Relaxed point defects in Ti2GeSi3 (C2221)

Each is one defect in a periodic cell, named by the atoms that it adds and removes. Nearby atoms may have rearranged, and its site needn't be the most stable one. Unless it was free, the lattice is the bulk crystal's, which may come from another functional.

Tc in place of one Ti atom (Ge8Si24TcTi15), relaxed in r2SCAN:
48
Lattice="4.8428 8.3346 0 4.8428 -8.3346 0 -4.8428 0 -8.5804" pbc="T T T"
Si -1.185 -1.327 -8.58
Ti -3.637 -0.005 -8.571
Si -1.178 1.35 -8.552
Si 3.666 1.368 -8.562
Ti -1.237 4.175 -8.569
Si 1.253 5.542 -8.553
Si 1.234 -2.832 -8.531
Ge 2.44 -0.696 -6.462
Si 2.417 4.887 -6.455
Ti 2.421 -6.242 -6.429
Ge 0 -4.876 -6.435
Si 2.426 -3.448 -6.416
Tc 0 -2.077 -6.435
Ti 4.843 -2.075 -6.435
Ge -2.44 -0.696 -6.409
Si 0 0.708 -6.435
Si 4.843 0.722 -6.435
Ti 2.422 2.093 -6.441
Ge 0 3.461 -6.435
Si 3.605 -5.534 -4.258
Ti 1.217 -4.178 -4.284
Si 3.589 -2.793 -4.318
Si 6.027 -1.377 -4.258
Si 1.185 -1.327 -4.291
Ti -1.191 0.007 -4.283
Ti 3.637 -0.005 -4.299
Si 1.178 1.35 -4.319
Si 6.02 1.368 -4.309
Si 3.607 2.817 -4.262
Ti 1.237 4.175 -4.301
Si 3.609 5.502 -4.339
Si 0.006 -0.731 -2.152
Si 2.421 -4.898 -2.145
Ge 4.844 -3.455 -2.144
Ti 2.421 -2.098 -2.145
Si 4.837 -0.731 -2.138
Ge 2.421 0.721 -2.145
Ge 7.264 0.71 -2.145
Ti -0.001 2.076 -2.147
Ti 4.844 2.076 -2.144
Si 2.421 3.431 -2.145
Ge 4.841 4.879 -2.146
Ti 2.421 6.25 -2.145
Si 6.079 -5.518 -0.028
Ti 3.626 -4.178 -0.006
Si 8.502 -1.377 -0.032
Ti 6.034 0.007 -0.007
Si 6.08 2.8 -0.033
